Relaxed structures from a DFT study of these cases:
- W on Ga's site with added H near the interface of amorphous Al2O3 on amorphous InGaZnO4
- W on Ga's site near the interface of amorphous Al2O3 on amorphous InGaZnO4

They can include metastable forms and reference structures, such as a clean host or a free molecule. Learned potentials proposed many of the starting structures, and made any amorphous part.

A periodic cell (Al52Ga19In20O158WZn20, charge +2, net moment 1 μB), relaxed in HSE06:
270
Lattice="11 0 0 0 11 0 0 0 25.6374" pbc="T T T"
O 7.589 9.466 0.223
O 0.264 9.912 0.233
Ga 8.305 3.747 0.311
In 2.591 3.944 0.493
Zn 6.935 0.236 0.625
Zn 3.553 0.545 0.645
O 5.716 7.183 0.633
In 3.586 7.505 1.017
In 9.416 9.061 1.047
Ga 5.696 5.302 1.064
O 9.012 5.301 1.105
In 10.977 6.128 1.149
O 1.4 7.712 1.112
O 5.865 3.215 1.18
O 3.846 5.389 1.292
O 3.361 9.804 1.541
O 3.085 2.201 1.627
O 9.071 2.652 1.614
Zn 10.976 2.877 1.607
O 0.416 0.957 1.733
Zn 1.487 9.651 1.798
O 0.939 4.435 2.179
O 5.848 0.264 2.313
O 9.68 7.523 2.528
O 8.832 10.552 2.483
Ga 5.828 2.081 2.559
O 6.402 5.526 2.86
Zn 8.498 5.766 2.954
O 4.328 7.687 3.007
Ga 10.395 0.277 3.079
Ga 2.856 1.98 3.411
In 4.321 9.855 3.397
Zn 8.845 2.808 3.511
O 0.438 9.712 3.474
O 1.083 6.662 3.684
O 7.157 2.018 3.849
O 4.61 2.622 3.881
Ga 10.809 7.962 3.925
Zn 5.01 4.627 3.959
Ga 1.375 4.82 3.95
O 2.961 0.312 4.104
Zn 2.919 7.056 4.14
In 7.411 10.862 4.107
In 6.071 7.295 4.18
O 9.353 4.472 4.283
O 1.679 2.954 4.394
O 6.066 9.334 4.361
O 10.141 1.423 4.5
O 3.226 5.122 4.55
O 7.935 6.825 4.969
O 2.963 8.78 5.03
Zn 1.652 10.167 4.98
Ga 5.689 2.3 5.48
O 6.159 4.114 5.545
O 8.807 10.042 5.478
Zn 0.092 2.954 5.643
O 10.722 8.095 5.737
O 6.528 0.762 5.918
O 0.879 4.861 5.87
In 8.292 4.95 5.954
O 5.041 6.756 5.968
In 2.785 3.924 6.325
In 9.817 0.497 6.487
In 8.724 8.177 6.483
O 4.112 2.176 6.602
Zn 0.331 6.494 6.669
O 0.938 10.699 6.736
In 3.84 8.152 6.771
O 9.749 2.55 7.058
Zn 2.624 0.886 7.182
O 1.475 2.506 7.203
Zn 5.628 5.247 7.157
O 9.458 6.268 7.34
O 4.272 10.009 7.479
O 1.862 7.635 7.622
O 7.123 8.735 7.68
In 6.436 10.731 7.655
O 7.487 4.389 7.783
Ga 0.893 9.255 7.906
O 3.985 4.381 8.001
O 8.484 0.375 8.146
In 8.093 2.514 8.506
Ga 4.431 2.574 8.532
O 6.109 1.815 8.648
O 10.198 9.004 8.601
In 0.236 2.939 8.821
O 5.694 6.179 8.864
Zn 8.675 5.443 8.963
O 3.383 0.983 9.098
Ga 4.001 10.098 9.33
O 2.03 9.624 9.389
O 0.043 0.987 9.521
In 6.413 8.017 9.464
Zn 2.112 7.531 9.634
O 9.461 3.747 9.662
O 5.896 10.313 9.738
Ga 4.558 5.219 9.939
O 4.319 8.31 9.914
O 1.649 3.818 10.029
In 9.383 10.93 9.994
O 8.28 7.031 10.143
Ga 9.951 7.895 10.091
Zn 1.719 0.391 10.18
O 4.5 3.373 10.314
O 0.388 6.841 10.383
Zn 6.178 1.128 10.569
O 8.104 1.494 10.587
O 3.096 6.228 10.678
Ga 2.893 2.988 11.186
O 9.709 9.34 11.273
O 5.517 6.149 11.488
In 1.105 5.22 11.568
O 2.17 1.39 11.725
In 9.118 2.853 11.778
W 4.228 7.528 11.815
Zn 7.557 6.319 11.945
O 3.298 9.461 12.021
O 5.782 8.605 12.245
O 5.267 1.228 12.258
O 10.9 3.636 12.307
O 8.094 4.579 12.411
O 2.789 4.211 12.522
Zn 4.928 10.406 12.686
O 10.086 1.083 12.791
Ga 0.889 1.394 13.043
Ga 9.729 8.97 13.085
O 8.248 7.793 13.201
O 3.522 7.232 13.418
O 0.515 8.326 13.391
Ga 2.084 9.348 13.354
O 0.527 5.661 13.581
Ga 5.963 2.062 13.708
O 7.799 2.253 13.793
Zn 4.011 4.49 13.861
Ga 6.705 8.505 13.917
O 5.826 3.879 13.964
O 1.431 10.905 14.031
Al 0.024 4.057 14.089
Al 7.726 4.133 14.075
O 6.286 10.269 14.207
O 1.017 2.62 14.344
Al 0.588 7.013 14.613
O 9.453 9.95 14.586
In 9.302 1.079 14.806
O 9.41 3.911 14.871
O 7.422 5.649 15.043
O 3.024 9.216 15.008
O 5.697 7.665 15.303
O 5.339 1.52 15.414
O 4.11 5.755 15.433
Al 3.643 7.548 15.379
O 1.964 6.809 15.634
O 10.172 7.278 15.594
Al 1.955 10.488 15.745
Al 6.202 0.013 15.794
O 3.111 3.495 15.766
Al 5.817 5.765 15.882
Al 1.373 2.571 16.09
O 0.671 4.334 16.082
Al 2.394 5.117 16.135
Al 8.617 6.526 16.069
Al 9.809 9.015 16.06
O 7.863 0.357 16.279
O 2.277 1.085 16.326
O 10.521 1.936 16.428
O 8.159 8.289 16.352
O 0.436 9.709 16.39
Al 4.601 2.814 16.454
Al 9.787 3.616 16.684
O 5.755 4.151 16.779
O 5.502 9.796 16.846
Al 6.504 8.27 16.988
O 8.909 5.191 17.21
O 8.072 2.856 17.264
O 3.896 7.718 17.302
O 6.645 6.439 17.401
O 2.697 10.188 17.617
Al 7.277 4.366 17.654
Al 7.915 1.211 17.826
O 2.486 5.276 17.88
Al 4.158 9.352 17.886
O 4.279 2.011 17.96
O 1.528 2.647 18.056
Al 0.945 9.621 18.105
Al 2.621 1.119 18.165
Al 2.716 6.925 18.396
O 10.312 3.557 18.504
O 6.477 0.586 18.643
O 1.358 7.994 18.584
O 10.174 9.138 18.586
Al 10.893 1.845 18.691
Al 1.129 4.358 18.677
O 6.736 8.536 18.747
O 0.889 0.259 18.828
O 9.343 0.867 18.785
O 0.098 5.795 18.902
Al 9.445 5.092 19.242
Al 7.2 6.821 19.188
Al 10.678 7.48 19.31
O 7.465 4.784 19.355
O 8.933 6.876 19.357
Al 5.114 1.551 19.492
O 4.531 9.376 19.643
Al 9.47 10.348 19.678
Al 6.368 10.007 19.819
O 3.34 0.899 19.875
O 3.467 6.768 19.973
O 1.874 4.287 20.361
O 5.947 6.418 20.378
O 0.468 1.956 20.456
O 5.991 2.834 20.464
O 7.982 10.229 20.519
Al 0.974 0.232 20.733
Al 6.15 4.651 20.817
Al 4.85 7.795 20.765
O 2.055 9.787 20.848
O 5.561 0.387 20.881
O 9.779 4.73 20.954
O 0.107 7.501 21.025
Al 3.745 10.493 20.961
Al 2.955 5.505 21.09
O 10.442 10.41 21.092
Al 1.31 3.035 21.496
O 6.198 8.827 21.452
O 4.377 4.592 21.651
Al 6.608 1.689 21.825
Al 0.064 5.804 21.83
Al 1.659 8.204 21.788
O 3.614 8.293 22.008
Al 7.594 9.647 22.143
O 8.271 2.367 22.25
O 1.83 6.318 22.172
O 7.191 4.875 22.316
Al 8.877 4.226 22.404
O 0.997 0.504 22.535
O 2.698 2.48 22.507
O 0.448 4.01 22.647
O 3.863 10.961 22.756
Al 4.152 3.384 22.926
Al 10.605 10.267 22.879
O 6.989 0.129 23.004
O 9.059 9.094 22.984
O 5.616 2.415 23.13
O 9.785 5.953 23.093
Al 2.466 0.877 23.31
O 0.763 8.889 23.277
O 5.039 6.476 23.588
Al 4.152 7.94 23.627
Al 6.582 5.776 23.721
Al 5.351 10.853 23.724
Al 9.283 7.48 23.756
Al 8.712 1.745 23.863
O 9.994 0.542 24.18
O 9.319 3.557 24.207
O 7.588 7.178 24.186
O 5.369 9.149 24.245
Al 0.105 3.935 24.336
O 4.073 3.485 24.69
O 2.826 8.056 24.744
O 2.138 0.535 24.959
Al 5.724 2.653 25.021
Al 1.04 8.403 25.004
O 6.7 4.622 25.11
O 5.205 0.824 25.214
O 7.511 1.967 25.17
O 1.016 5.126 25.227
O 10.274 7.662 25.222
Al 6.563 8.229 25.186
O 0.571 2.566 25.333
Al 0.435 0.741 25.493

A periodic cell (Al52Ga19In20O158WZn20, charge +1), relaxed in HSE06:
270
Lattice="11 0 0 0 11 0 0 0 25.6374" pbc="T T T"
O 7.596 9.474 0.195
O 0.273 9.917 0.205
Ga 8.295 3.765 0.305
In 2.58 3.939 0.483
Zn 6.962 0.249 0.634
Zn 3.565 0.54 0.644
O 5.708 7.173 0.594
In 3.58 7.507 1.004
In 9.423 9.07 1.032
Ga 5.684 5.294 1.06
O 9.01 5.31 1.104
O 1.399 7.719 1.083
O 5.859 3.213 1.16
O 3.835 5.394 1.249
In 10.979 6.136 1.152
O 3.365 9.793 1.516
O 3.089 2.199 1.61
O 9.059 2.653 1.584
Zn 10.961 2.872 1.598
O 0.412 0.957 1.713
Zn 1.491 9.654 1.787
O 0.946 4.422 2.143
O 5.832 0.271 2.281
O 8.826 10.577 2.432
Ga 5.809 2.086 2.549
O 9.687 7.537 2.501
O 6.396 5.502 2.838
Zn 8.506 5.772 2.971
O 4.324 7.676 2.985
Ga 10.392 0.273 3.067
Ga 2.846 1.973 3.395
In 4.32 9.842 3.386
Zn 8.83 2.8 3.487
O 0.441 9.714 3.454
O 1.08 6.664 3.609
O 7.145 2.014 3.829
O 4.596 2.623 3.874
Ga 1.365 4.826 3.914
Ga 10.813 7.962 3.907
Zn 5.028 4.627 3.991
O 2.948 0.297 4.067
Zn 2.911 7.056 4.122
In 7.407 10.86 4.083
In 6.077 7.275 4.164
O 9.391 4.441 4.27
O 6.085 9.311 4.298
O 1.671 2.954 4.373
O 10.131 1.438 4.465
O 3.222 5.128 4.513
O 7.967 6.779 4.901
O 2.974 8.767 5.025
Zn 1.656 10.154 4.982
O 8.823 10.043 5.422
Ga 5.673 2.286 5.474
Zn 0.026 3.007 5.597
O 6.172 4.084 5.56
O 10.74 8.089 5.718
O 0.864 4.883 5.816
O 6.461 0.716 5.875
In 8.326 4.913 5.958
O 5.087 6.727 5.968
In 2.75 3.908 6.255
In 8.722 8.164 6.411
In 9.806 0.52 6.457
O 4.08 2.183 6.593
Zn 0.337 6.493 6.689
O 0.932 10.702 6.732
In 3.836 8.109 6.772
O 9.688 2.606 7.021
Zn 2.561 0.901 7.164
O 1.431 2.535 7.183
Zn 5.683 5.271 7.182
O 9.463 6.266 7.327
O 4.28 9.965 7.499
O 7.116 8.712 7.616
In 6.414 10.715 7.637
O 1.841 7.606 7.654
O 7.466 4.443 7.813
O 3.936 4.39 7.948
Ga 0.889 9.253 7.901
O 8.448 0.399 8.099
Ga 4.397 2.532 8.513
In 8.065 2.535 8.504
O 6.083 1.821 8.648
O 10.205 9.032 8.653
In 0.219 2.971 8.807
Zn 8.716 5.453 8.969
O 5.609 6.162 8.978
O 3.331 0.99 9.077
Ga 3.986 10.108 9.333
In 6.48 8 9.42
O 2.046 9.61 9.414
O 0.003 1.036 9.559
O 9.454 3.749 9.682
Ga 4.247 5.17 9.671
Zn 2.046 7.545 9.658
O 5.858 10.323 9.745
In 9.356 10.891 9.928
O 1.644 3.882 10.031
O 4.359 8.311 10.044
Ga 9.962 7.917 10.139
Zn 1.676 0.396 10.162
O 8.309 7.008 10.192
O 4.417 3.403 10.279
O 0.394 6.85 10.465
Zn 6.178 1.113 10.572
O 8.095 1.478 10.587
O 3.13 6.277 10.733
Ga 2.85 2.99 11.196
O 9.756 9.366 11.32
In 1.054 5.214 11.615
O 2.15 1.386 11.726
In 9.133 2.821 11.762
W 4.331 7.534 11.814
O 5.606 6.295 11.868
Zn 7.736 6.34 12.02
O 3.327 9.431 12.043
O 5.244 1.267 12.271
O 10.911 3.594 12.338
O 8.146 4.563 12.446
O 5.748 8.679 12.352
O 2.758 4.215 12.543
Zn 4.896 10.463 12.727
O 10.082 1.07 12.856
Ga 0.891 1.364 13.063
Ga 9.762 9.03 13.124
O 3.424 7.248 13.342
O 8.274 7.84 13.256
O 0.518 8.317 13.449
Ga 2.112 9.287 13.375
O 0.462 5.646 13.629
Ga 5.957 2.071 13.728
O 7.786 2.243 13.824
Zn 4.063 4.561 13.776
O 5.84 3.896 13.985
Ga 6.74 8.553 13.974
O 1.482 10.877 14.025
Al 0.019 4.019 14.117
Al 7.746 4.112 14.094
O 6.298 10.312 14.242
O 1.011 2.584 14.38
Al 0.571 7 14.656
O 9.473 9.962 14.655
In 9.301 1.091 14.844
O 9.415 3.852 14.909
O 3.065 9.206 15.031
O 7.455 5.641 15.056
O 5.704 7.664 15.311
O 5.336 1.535 15.439
O 4.126 5.757 15.396
Al 3.655 7.54 15.389
O 1.978 6.797 15.637
O 10.185 7.276 15.679
Al 1.983 10.482 15.741
Al 6.206 0.036 15.831
O 3.108 3.491 15.793
Al 5.835 5.754 15.861
Al 1.396 2.565 16.116
O 0.675 4.324 16.105
Al 2.403 5.107 16.133
Al 8.614 6.535 16.11
Al 9.828 9.019 16.129
O 7.866 0.37 16.312
O 2.296 1.075 16.338
O 8.152 8.301 16.359
O 0.478 9.7 16.393
O 10.541 1.923 16.5
Al 4.598 2.824 16.47
Al 9.799 3.608 16.713
O 5.755 4.16 16.787
O 5.508 9.794 16.857
Al 6.502 8.266 16.994
O 8.918 5.182 17.229
O 8.074 2.857 17.295
O 3.911 7.705 17.311
O 6.668 6.433 17.394
O 2.719 10.185 17.635
Al 7.278 4.37 17.662
Al 7.915 1.215 17.855
O 2.499 5.274 17.879
Al 4.172 9.341 17.896
O 4.287 2.016 17.977
O 1.549 2.644 18.069
Al 0.976 9.621 18.104
Al 2.635 1.113 18.176
Al 2.724 6.918 18.401
O 10.326 3.557 18.521
O 10.171 9.136 18.54
O 6.473 0.576 18.649
O 1.366 7.991 18.584
Al 10.898 1.836 18.663
Al 1.136 4.354 18.673
O 0.894 0.254 18.822
O 9.344 0.863 18.801
O 6.733 8.525 18.752
O 0.105 5.796 18.888
Al 9.453 5.092 19.238
Al 7.204 6.814 19.192
O 8.94 6.88 19.347
Al 10.686 7.476 19.294
O 7.467 4.789 19.361
Al 5.115 1.542 19.504
O 4.538 9.367 19.649
Al 9.476 10.335 19.668
Al 6.369 9.997 19.827
O 3.346 0.887 19.884
O 3.47 6.764 19.979
O 0.471 1.952 20.444
O 1.871 4.291 20.359
O 5.946 6.411 20.374
O 6.003 2.827 20.458
O 7.99 10.211 20.511
Al 0.976 0.233 20.725
Al 6.15 4.644 20.817
Al 4.857 7.787 20.774
O 2.049 9.781 20.829
O 5.569 0.378 20.885
O 9.781 4.735 20.948
O 0.11 7.499 21.009
Al 3.742 10.47 20.969
Al 2.956 5.5 21.091
O 10.451 10.396 21.078
O 6.208 8.817 21.45
Al 1.305 3.033 21.488
O 4.376 4.577 21.634
Al 6.616 1.683 21.826
Al 0.067 5.805 21.826
Al 1.657 8.207 21.779
O 3.616 8.32 21.995
Al 7.599 9.644 22.142
O 8.277 2.367 22.24
O 1.834 6.325 22.166
O 7.191 4.875 22.309
Al 8.878 4.231 22.4
O 1.003 0.5 22.523
O 2.696 2.478 22.491
O 0.45 4.016 22.638
O 3.863 10.962 22.752
Al 4.152 3.375 22.917
Al 10.608 10.267 22.872
O 6.992 0.125 22.994
O 9.066 9.095 22.974
O 5.617 2.412 23.116
O 9.781 5.959 23.079
Al 2.468 0.881 23.304
O 0.766 8.889 23.26
O 5.037 6.481 23.518
Al 4.155 7.945 23.614
Al 6.575 5.782 23.711
Al 5.354 10.855 23.72
Al 9.28 7.481 23.751
Al 8.721 1.756 23.86
O 9.998 0.547 24.16
O 9.319 3.567 24.192
O 7.583 7.184 24.166
O 5.373 9.149 24.229
Al 0.103 3.943 24.329
O 4.068 3.481 24.674
O 2.826 8.055 24.719
O 2.145 0.545 24.951
Al 5.721 2.648 25.012
Al 1.041 8.403 24.99
O 6.695 4.626 25.092
O 5.206 0.826 25.2
O 7.51 1.97 25.151
O 1.009 5.14 25.21
O 10.275 7.667 25.203
Al 6.567 8.236 25.179
O 0.57 2.57 25.314
Al 0.442 0.744 25.486

A periodic cell (Al52Ga19HIn20O158WZn20), relaxed in r2SCAN:
271
Lattice="11 0 0 0 11 0 0 0 25.6374" pbc="T T T"
O 7.593 9.488 0.194
O 0.295 9.924 0.22
Ga 8.293 3.762 0.321
In 2.568 3.938 0.492
O 5.719 7.168 0.629
Zn 6.999 0.267 0.685
Zn 3.575 0.537 0.675
In 3.583 7.503 1.038
In 9.426 9.084 1.045
Ga 5.692 5.283 1.083
O 8.986 5.323 1.105
O 1.4 7.724 1.113
O 5.867 3.214 1.171
In 10.969 6.144 1.191
O 3.839 5.382 1.281
O 3.365 9.79 1.539
O 3.103 2.198 1.624
O 9.069 2.647 1.594
Zn 10.968 2.887 1.636
O 0.418 0.972 1.73
Zn 1.489 9.645 1.826
O 0.956 4.438 2.159
O 5.835 0.277 2.318
O 8.797 10.616 2.415
O 9.65 7.545 2.528
Ga 5.807 2.103 2.576
O 6.401 5.496 2.862
Zn 8.482 5.793 2.983
O 4.308 7.665 3.035
Ga 10.373 0.291 3.069
Ga 2.839 2 3.414
In 4.304 9.847 3.432
Zn 8.842 2.839 3.502
O 0.404 9.717 3.468
O 1.034 6.677 3.649
O 7.156 2.053 3.846
O 4.588 2.652 3.89
Zn 5.004 4.655 4.01
Ga 1.34 4.836 3.957
Ga 10.751 7.973 3.964
O 2.926 0.32 4.087
In 7.384 10.877 4.104
Zn 2.865 7.083 4.167
In 6.062 7.268 4.23
O 9.411 4.491 4.253
O 1.641 2.972 4.367
O 6.061 9.315 4.377
O 10.111 1.451 4.47
O 3.206 5.162 4.556
O 7.963 6.806 4.961
Zn 1.625 10.183 4.987
O 2.95 8.798 5.051
O 8.793 10.027 5.436
Ga 5.668 2.331 5.504
Zn 0.077 2.969 5.626
O 6.16 4.134 5.574
O 10.712 8.114 5.776
O 6.425 0.734 5.88
O 0.856 4.892 5.872
In 8.328 4.907 5.972
O 5.075 6.75 6.064
In 2.776 4.002 6.369
In 9.783 0.524 6.456
In 8.678 8.188 6.531
O 4.067 2.232 6.6
Zn 0.296 6.498 6.721
O 0.901 10.741 6.718
In 3.822 8.159 6.825
O 9.672 2.639 7.002
Zn 2.597 0.893 7.144
O 1.444 2.534 7.172
Zn 5.697 5.322 7.28
O 9.433 6.268 7.378
O 4.181 10.077 7.498
O 1.807 7.629 7.628
In 6.339 10.728 7.661
O 7.446 4.422 7.825
O 7.056 8.733 7.767
Ga 0.846 9.269 7.86
O 8.399 0.399 8.078
O 4.024 4.422 8.07
In 8.047 2.525 8.504
Ga 4.372 2.567 8.534
O 6.049 1.799 8.608
O 10.136 9.022 8.572
In 0.186 2.986 8.776
Zn 8.632 5.466 9.008
O 3.282 1.04 9.096
O 5.811 6.155 9.119
O 1.944 9.664 9.385
Ga 3.878 10.144 9.366
O 10.91 1.049 9.52
Zn 1.979 7.481 9.608
O 9.425 3.761 9.694
In 6.434 8.09 9.653
O 5.747 10.347 9.832
Ga 4.534 5.133 9.947
O 4.197 8.284 9.897
In 9.286 10.874 9.918
O 1.654 3.735 10.028
Zn 1.584 0.44 10.132
Ga 9.979 7.915 10.077
O 8.326 7.039 10.225
O 0.294 6.703 10.311
O 4.512 3.294 10.362
Zn 6.087 1.22 10.546
O 3.021 6.094 10.546
O 8.028 1.476 10.569
Ga 2.885 2.922 11.221
O 9.828 9.362 11.275
In 1.081 5.146 11.539
H 2.305 7.873 11.462
O 2.145 1.323 11.722
In 9.141 2.774 11.735
W 3.996 7.513 11.682
O 5.086 5.96 11.796
O 3.431 9.599 12.027
Zn 8.121 6.352 12.054
O 5.755 8.438 12.102
O 5.222 1.289 12.261
O 10.923 3.537 12.332
O 8.16 4.558 12.409
O 2.75 4.15 12.577
Zn 5.076 10.414 12.56
O 10.067 0.993 12.796
Ga 0.874 1.347 13.035
Ga 9.838 9.108 13.094
O 8.347 7.872 13.226
Ga 2.194 9.344 13.341
Zn 4.302 4.846 13.359
O 3.437 7.364 13.406
O 0.575 8.352 13.413
O 0.434 5.649 13.549
Ga 5.934 2.109 13.694
O 7.785 2.233 13.767
Ga 6.67 8.421 13.788
O 5.881 3.93 13.977
O 1.443 10.869 14.027
Al 0.047 4.015 14.106
Al 7.767 4.102 14.066
O 6.332 10.207 14.11
O 0.966 2.53 14.384
Al 0.605 7.003 14.581
O 9.502 9.975 14.646
In 9.321 1.103 14.822
O 9.421 3.819 14.882
O 7.49 5.646 15.011
O 3.08 9.237 15.05
O 5.727 7.632 15.244
O 4.133 5.73 15.294
Al 3.659 7.539 15.337
O 5.339 1.491 15.38
O 1.988 6.783 15.596
O 10.217 7.262 15.614
Al 1.964 10.471 15.729
Al 6.214 10.971 15.697
O 3.086 3.438 15.836
Al 5.835 5.707 15.79
O 0.675 4.32 16.048
Al 1.421 2.557 16.105
Al 2.456 5.084 16.056
Al 8.655 6.522 16.069
Al 9.848 8.997 16.089
O 7.846 0.353 16.251
O 2.284 1.048 16.346
Al 4.596 2.783 16.428
O 8.198 8.271 16.379
O 0.478 9.684 16.411
O 10.544 1.908 16.519
Al 9.803 3.597 16.695
O 5.758 4.126 16.742
O 5.528 9.772 16.789
Al 6.523 8.24 16.94
O 8.923 5.172 17.201
O 8.07 2.838 17.268
O 3.929 7.693 17.273
O 6.648 6.404 17.36
Al 7.272 4.358 17.632
O 2.733 10.174 17.667
Al 7.902 1.184 17.81
O 2.504 5.267 17.827
Al 4.199 9.332 17.859
O 4.308 1.978 17.953
O 1.55 2.635 18.07
Al 0.989 9.609 18.12
Al 2.641 1.099 18.172
Al 2.739 6.905 18.361
O 10.322 3.55 18.508
O 6.482 0.544 18.647
Al 10.89 1.825 18.643
Al 1.156 4.351 18.649
O 1.378 7.97 18.577
O 10.192 9.125 18.585
O 6.733 8.515 18.715
O 0.892 0.248 18.831
O 9.33 0.845 18.781
O 0.112 5.783 18.888
Al 9.457 5.074 19.231
Al 7.201 6.803 19.156
O 7.47 4.767 19.338
O 8.938 6.862 19.34
Al 10.691 7.465 19.294
Al 5.127 1.529 19.489
O 4.547 9.358 19.632
Al 9.477 10.332 19.677
Al 6.379 9.982 19.807
O 3.344 0.9 19.894
O 3.475 6.753 19.954
O 1.883 4.281 20.344
O 0.455 1.952 20.448
O 5.951 6.401 20.352
O 6.01 2.812 20.455
O 7.99 10.193 20.518
Al 0.977 0.236 20.73
Al 6.158 4.635 20.798
Al 4.855 7.777 20.754
O 2.055 9.778 20.833
O 5.569 0.362 20.881
O 9.782 4.724 20.95
O 0.109 7.494 21.015
Al 3.753 10.475 20.963
Al 2.963 5.495 21.075
O 10.447 10.407 21.095
O 6.21 8.791 21.45
Al 1.309 3.03 21.481
O 4.386 4.575 21.624
Al 6.612 1.664 21.83
Al 0.069 5.8 21.831
Al 1.662 8.201 21.781
O 3.621 8.294 21.996
Al 7.596 9.625 22.148
O 8.278 2.35 22.247
O 1.842 6.314 22.162
O 7.194 4.869 22.3
Al 8.877 4.214 22.398
O 1.016 0.498 22.535
O 2.706 2.477 22.487
O 0.463 4.014 22.644
O 3.873 10.949 22.762
Al 4.157 3.383 22.919
Al 10.615 10.266 22.885
O 6.983 0.107 23.002
O 9.069 9.089 22.988
O 5.623 2.415 23.121
O 9.786 5.954 23.09
Al 2.483 0.883 23.313
O 0.774 8.885 23.27
O 5.026 6.447 23.544
Al 4.152 7.919 23.621
Al 6.578 5.768 23.712
Al 9.28 7.475 23.767
Al 5.354 10.833 23.752
Al 8.729 1.75 23.873
O 10.011 0.547 24.181
O 9.323 3.561 24.195
O 7.579 7.176 24.179
O 5.367 9.123 24.244
Al 0.105 3.96 24.339
O 4.066 3.48 24.681
O 2.827 8.04 24.734
O 2.164 0.558 24.967
Al 5.722 2.645 25.021
Al 1.048 8.399 25.007
O 6.696 4.608 25.088
O 5.21 0.821 25.222
O 7.515 1.96 25.165
O 1 5.173 25.214
O 10.276 7.67 25.22
Al 6.569 8.23 25.203
O 0.587 2.59 25.334
Al 0.46 0.755 25.506
